Relaxed surfaces of AsAl7Cu24 (Pm-3m)

Miller indices refer to the conventional cell with roughly a = 7.3 Å. A slab's termination, or an adsorbate's site, needn't be the most stable one. Unless it was free, the lattice is the bulk crystal's, which may come from another functional.

A (111) slab (21 Al, 3 As and 72 Cu atoms), relaxed in r2SCAN with the first 32 atoms held:
96
Lattice="10.3229 0 0 5.1615 8.9399 0 0 0 24.6939" pbc="T T F"
Al 2.581 1.49 11.302
Cu 5.161 1.477 11.32
Al 7.742 1.49 11.302
Cu 10.323 1.503 11.284
Cu 3.86 3.731 11.32
Cu 6.463 3.731 11.32
Cu 9.032 3.725 11.302
Cu 11.613 3.725 11.302
Al 5.161 5.96 11.302
Cu 7.742 5.96 11.302
Al 10.323 5.96 11.302
Cu 12.904 5.96 11.302
Cu 6.463 8.189 11.284
Cu 9.032 8.195 11.302
Cu 11.613 8.195 11.302
Cu 14.183 8.189 11.284
As 0 0 13.409
Cu 2.603 0 13.409
Al 5.161 0 13.409
Cu 7.72 0 13.409
Cu 3.871 2.235 13.409
Cu 6.452 2.235 13.409
Cu 1.301 2.254 13.409
Cu 9.022 2.254 13.409
Al 2.581 4.47 13.409
Cu 5.161 4.47 13.409
Al 7.742 4.47 13.409
Cu 10.323 4.47 13.41
Cu 3.86 6.686 13.409
Cu 6.463 6.686 13.409
Cu 9.032 6.705 13.41
Cu 11.613 6.705 13.41
Al 7.76 4.48 6.947
Al 12.886 4.48 6.947
Al 10.323 8.92 6.947
Al 0 0 7.012
Cu 2.584 0.001 7.12
Cu 7.739 0.001 7.12
Cu 1.293 2.237 7.12
Cu 3.839 2.217 7.084
Cu 6.484 2.217 7.084
Cu 9.03 2.237 7.12
Cu 5.161 4.507 7.084
Cu 10.323 4.481 7.117
Cu 3.871 6.702 7.12
Cu 6.452 6.702 7.12
Cu 9.042 6.699 7.117
Cu 11.604 6.699 7.117
As 5.161 2.98 9.15
Cu 1.289 0.744 9.214
Cu 3.869 0.723 9.203
Cu 6.454 0.723 9.203
Cu 9.034 0.744 9.214
Cu 2.56 2.989 9.203
Cu 7.763 2.989 9.203
Al 10.323 2.983 9.175
Cu 3.853 5.228 9.203
Cu 6.47 5.228 9.203
Cu 9.028 5.212 9.206
Cu 11.618 5.212 9.206
Al 7.745 7.448 9.175
Al 12.901 7.448 9.175
Cu 5.161 7.452 9.214
Cu 10.323 7.455 9.206
Cu 3.868 0.741 15.501
Cu 6.455 0.741 15.501
Cu 1.307 0.754 15.507
Cu 9.016 0.754 15.507
Cu 2.576 2.98 15.501
Al 5.161 2.98 15.515
Cu 7.747 2.98 15.501
Al 10.323 2.986 15.543
Cu 3.869 5.22 15.501
Cu 6.454 5.22 15.501
Cu 9.051 5.225 15.519
Cu 11.595 5.225 15.519
Cu 5.161 7.431 15.507
Al 7.747 7.447 15.543
Cu 10.323 7.429 15.519
Al 12.898 7.447 15.543
Cu 5.161 1.488 17.57
Cu 10.323 1.483 17.574
Cu 3.869 3.726 17.57
Cu 6.454 3.726 17.57
Cu 9.017 3.715 17.601
Cu 11.628 3.715 17.601
Cu 7.726 5.952 17.601
Cu 12.92 5.952 17.601
Cu 6.446 8.198 17.574
Cu 9.032 8.213 17.601
Cu 11.614 8.213 17.601
Cu 14.2 8.198 17.574
Al 2.575 1.487 17.703
Al 7.748 1.487 17.703
Al 5.161 5.967 17.703
As 10.323 5.96 17.813

A (100) slab (14 Al, 2 As and 48 Cu atoms), relaxed in r2SCAN with the first 32 atoms held:
64
Lattice="7.2994 0 0 0 7.2994 0 0 0 26.9141" pbc="T T F"
Al 0 0 10.72
Al 3.65 0 10.72
Cu 1.825 1.825 10.72
Cu 5.475 1.825 10.72
Al 0 3.65 10.72
Al 3.65 3.65 10.72
Cu 1.825 5.475 10.72
Cu 5.475 5.475 10.72
Cu 1.84 0 12.529
Cu 5.459 0 12.529
Cu 0 1.84 12.529
Cu 3.65 1.825 12.545
Cu 1.825 3.65 12.545
Cu 5.475 3.65 12.545
Cu 0 5.459 12.529
Cu 3.65 5.475 12.545
As 0 0 14.369
Al 3.65 0 14.369
Cu 1.84 1.84 14.369
Cu 5.459 1.84 14.369
Al 0 3.65 14.369
Al 3.65 3.65 14.369
Cu 1.84 5.459 14.369
Cu 5.459 5.459 14.369
Cu 1.84 0 16.21
Cu 5.459 0 16.21
Cu 0 1.84 16.21
Cu 3.65 1.825 16.194
Cu 1.825 3.65 16.194
Cu 5.475 3.65 16.194
Cu 0 5.459 16.21
Cu 3.65 5.475 16.194
As 0 0 6.854
Al 3.65 0 7.133
Al 0 3.65 7.133
Al 3.65 3.65 7.096
Cu 1.839 1.839 7.165
Cu 5.461 1.839 7.165
Cu 1.839 5.461 7.165
Cu 5.461 5.461 7.165
Cu 1.794 0 8.896
Cu 5.505 0 8.896
Cu 0 1.794 8.896
Cu 3.65 1.821 8.921
Cu 1.821 3.65 8.921
Cu 5.478 3.65 8.921
Cu 0 5.505 8.896
Cu 3.65 5.478 8.921
Al 3.65 0 18.01
Cu 1.824 1.824 17.983
Cu 5.475 1.824 17.983
Al 0 3.65 18.01
Al 3.65 3.65 18.001
Cu 1.824 5.475 17.983
Cu 5.475 5.475 17.983
Al 0 0 18.059
Cu 1.837 0 19.727
Cu 5.463 0 19.727
Cu 0 1.837 19.727
Cu 3.65 1.828 19.715
Cu 1.828 3.65 19.715
Cu 5.471 3.65 19.715
Cu 0 5.463 19.727
Cu 3.65 5.471 19.715

A (211) slab (28 Al, 4 As and 96 Cu atoms), relaxed in r2SCAN with the first 40 atoms held:
128
Lattice="10.3229 0 0 0 12.6429 0 0 0 26.0601" pbc="T T F"
Cu 1.29 2.107 11.54
Cu 3.86 2.125 11.546
Cu 6.463 2.125 11.546
Cu 9.032 2.107 11.54
Cu 1.301 8.429 11.521
Cu 3.871 8.429 11.54
Cu 6.452 8.429 11.54
Cu 9.022 8.429 11.521
Cu 0 4.214 12.285
Al 2.581 4.214 12.285
Cu 5.161 4.214 12.285
Al 7.742 4.214 12.285
Al 2.581 10.536 12.285
Cu 5.161 10.518 12.298
Al 7.742 10.536 12.285
Cu 0 10.554 12.272
Cu 1.29 0 13.03
Cu 3.86 0 13.049
Cu 6.463 0 13.049
Cu 9.032 0 13.03
Cu 1.301 6.304 13.024
Cu 3.871 6.321 13.03
Cu 6.452 6.321 13.03
Cu 9.022 6.304 13.024
Al 0 2.107 13.775
Cu 2.581 2.107 13.775
Al 5.161 2.107 13.775
Cu 7.742 2.107 13.775
As 0 8.429 13.775
Cu 2.603 8.429 13.775
Al 5.161 8.429 13.775
Cu 7.72 8.429 13.775
Cu 1.29 4.214 14.52
Cu 3.86 4.214 14.501
Cu 6.463 4.214 14.501
Cu 9.032 4.214 14.52
Cu 3.871 10.536 14.52
Cu 6.452 10.536 14.52
Cu 1.301 10.554 14.526
Cu 9.022 10.554 14.526
Cu 3.873 8.589 7.249
Cu 6.45 8.589 7.249
Cu 1.284 8.611 7.269
Cu 9.039 8.611 7.269
Al 5.161 10.659 7.679
As 0 4.314 7.796
Al 0 10.678 7.752
Al 5.161 4.38 7.918
Cu 2.584 10.635 7.88
Cu 7.739 10.635 7.88
Cu 2.588 4.389 7.973
Cu 7.735 4.389 7.973
Cu 1.271 6.408 8.506
Cu 3.863 6.422 8.509
Cu 6.46 6.422 8.509
Cu 9.052 6.408 8.506
Cu 1.293 0.031 8.596
Cu 3.861 0.024 8.552
Cu 6.462 0.024 8.552
Cu 9.03 0.031 8.596
Al 2.584 2.114 9.177
Al 7.739 2.114 9.177
Cu 0 2.154 9.203
Cu 5.161 2.154 9.201
Al 2.577 8.444 9.341
Al 7.746 8.444 9.341
Cu 0 8.463 9.378
Cu 5.161 8.454 9.37
Cu 1.269 4.198 10.067
Cu 3.858 4.183 10.079
Cu 6.464 4.183 10.079
Cu 9.054 4.198 10.067
Cu 3.876 10.542 10.058
Cu 6.446 10.542 10.058
Cu 1.287 10.558 10.081
Cu 9.036 10.558 10.081
Al 5.161 6.302 10.745
Al 0 0.049 10.771
Cu 2.565 0.011 10.806
Cu 7.758 0.011 10.806
As 5.161 0.06 10.773
Al 0 6.312 10.752
Cu 2.58 6.308 10.791
Cu 7.743 6.308 10.791
Cu 5.161 6.281 15.221
Cu 0 0.012 15.309
Al 2.584 0.005 15.336
Cu 5.161 0.009 15.308
Al 7.739 0.005 15.336
Cu 0 6.272 15.263
Al 2.592 6.274 15.283
Al 7.731 6.274 15.283
Cu 1.296 2.131 15.963
Cu 3.879 2.128 15.958
Cu 6.444 2.128 15.958
Cu 9.027 2.131 15.963
Cu 1.31 8.395 15.988
Cu 3.868 8.368 15.976
Cu 6.454 8.368 15.976
Cu 9.013 8.395 15.988
Al 0 10.482 16.738
Cu 2.584 10.475 16.687
Al 5.161 10.462 16.698
Cu 7.739 10.475 16.687
Cu 2.579 4.152 16.782
Cu 7.743 4.152 16.782
Al 0 4.17 16.895
As 5.161 4.152 17.317
Cu 1.29 6.245 17.447
Cu 9.033 6.245 17.447
Cu 3.864 6.233 17.47
Cu 6.459 6.233 17.47
Cu 1.284 12.466 17.606
Cu 3.874 12.475 17.586
Cu 6.448 12.475 17.586
Cu 9.039 12.466 17.606
Cu 0 1.868 18.035
Al 2.567 1.857 18.124
Cu 5.161 1.855 18.082
Al 7.756 1.857 18.124
Cu 0 8.267 18.156
Cu 5.161 8.26 18.157
Al 2.585 8.223 18.299
Al 7.738 8.223 18.299
Cu 1.3 10.282 18.809
Cu 3.874 10.284 18.793
Cu 6.449 10.284 18.793
Cu 9.023 10.282 18.809

A (110) slab (14 Al, 2 As and 48 Cu atoms), relaxed in r2SCAN with the first 32 atoms held:
64
Lattice="7.2994 0 0 0 10.3229 0 0 0 23.1725" pbc="T T F"
Cu 0 0 9.629
Cu 3.65 0 9.651
Al 0 2.581 9.651
Al 3.65 2.581 9.651
Cu 0 5.161 9.673
Cu 3.65 5.161 9.651
Al 0 7.742 9.651
Al 3.65 7.742 9.651
Cu 1.84 1.301 10.93
Cu 5.459 1.301 10.93
Cu 1.825 3.871 10.941
Cu 5.475 3.871 10.941
Cu 1.825 6.452 10.941
Cu 5.475 6.452 10.941
Cu 1.84 9.022 10.93
Cu 5.459 9.022 10.93
As 0 0 12.231
Al 3.65 0 12.231
Cu 0 2.603 12.231
Cu 3.65 2.581 12.231
Al 0 5.161 12.231
Al 3.65 5.161 12.231
Cu 0 7.72 12.231
Cu 3.65 7.742 12.231
Cu 1.84 1.301 13.533
Cu 5.459 1.301 13.533
Cu 1.825 3.871 13.522
Cu 5.475 3.871 13.522
Cu 1.825 6.452 13.522
Cu 5.475 6.452 13.522
Cu 1.84 9.022 13.533
Cu 5.459 9.022 13.533
As 0 5.161 7.038
Al 3.65 0 7.133
Al 3.65 5.161 7.131
Al 0 0 7.15
Cu 0 2.588 7.156
Cu 3.65 2.596 7.186
Cu 0 7.735 7.156
Cu 3.65 7.726 7.186
Cu 1.822 1.293 8.302
Cu 5.477 1.293 8.302
Cu 1.81 3.888 8.325
Cu 5.489 3.888 8.325
Cu 1.81 6.435 8.325
Cu 5.489 6.435 8.325
Cu 1.822 9.03 8.302
Cu 5.477 9.03 8.302
Cu 3.65 0 14.836
Cu 3.65 5.161 14.843
Cu 0 0 14.94
Al 3.65 2.585 14.9
Cu 0 5.161 14.871
Al 3.65 7.738 14.9
Al 0 2.597 14.978
Al 0 7.726 14.978
Cu 1.847 1.276 15.987
Cu 5.453 1.276 15.987
Cu 1.842 3.896 15.994
Cu 5.457 3.896 15.994
Cu 1.842 6.427 15.994
Cu 5.457 6.427 15.994
Cu 1.847 9.047 15.987
Cu 5.453 9.047 15.987
